Relaxed structures: ZrPd2Si3

In ZrPd2Si3, every Pd atom was replaced by Ti, Co or Ir. Each began in the structure of ZrPd2Si3, and the atoms and the lattice relaxed within its symmetry.

ZrTi2Si3 (I4/mmm), relaxed in PBEsol (VASP):
{"group": "I4/mmm", "cell": {"a": 3.705, "c": 29.244}, "sites": [["Si", "4e", 0, 0, 0.3134], ["Si", "8g", 0, 0.5, 0.0406], ["Ti", "4d", 0, 0.5, 0.25], ["Ti", "4e", 0, 0, 0.4016], ["Zr", "4e", 0, 0, 0.1581]]}

ZrCo2Si3 (I4/mmm), relaxed in PBEsol (VASP):
{"group": "I4/mmm", "cell": {"a": 3.765, "c": 23.125}, "sites": [["Co", "4d", 0, 0.5, 0.25], ["Co", "4e", 0, 0, 0.4], ["Si", "4e", 0, 0, 0.3046], ["Si", "8g", 0, 0.5, 0.0515], ["Zr", "4e", 0, 0, 0.1523]]}

ZrIr2Si3 (I4/mmm), relaxed in PBEsol (VASP):
{"group": "I4/mmm", "cell": {"a": 3.973, "c": 24.143}, "sites": [["Ir", "4d", 0, 0.5, 0.25], ["Ir", "4e", 0, 0, 0.4013], ["Si", "4e", 0, 0, 0.306], ["Si", "8g", 0, 0.5, 0.0484], ["Zr", "4e", 0, 0, 0.1524]]}

ZrTi2Si3 (I4/mmm), held on the lattice of ZrPd2Si3, relaxed in r2SCAN (VASP):
{"group": "I4/mmm", "cell": {"a": 3.975, "c": 24.588}, "sites": [["Si", "4e", 0, 0, 0.3084], ["Si", "8g", 0, 0.5, 0.0464], ["Ti", "4d", 0, 0.5, 0.25], ["Ti", "4e", 0, 0, 0.4009], ["Zr", "4e", 0, 0, 0.1431]]}

ZrTi2Si3 (I4/mmm), held on the lattice of ZrPd2Si3, relaxed in PBEsol (VASP):
{"group": "I4/mmm", "cell": {"a": 3.948, "c": 24.515}, "sites": [["Si", "4e", 0, 0, 0.3081], ["Si", "8g", 0, 0.5, 0.0465], ["Ti", "4d", 0, 0.5, 0.25], ["Ti", "4e", 0, 0, 0.4004], ["Zr", "4e", 0, 0, 0.1439]]}
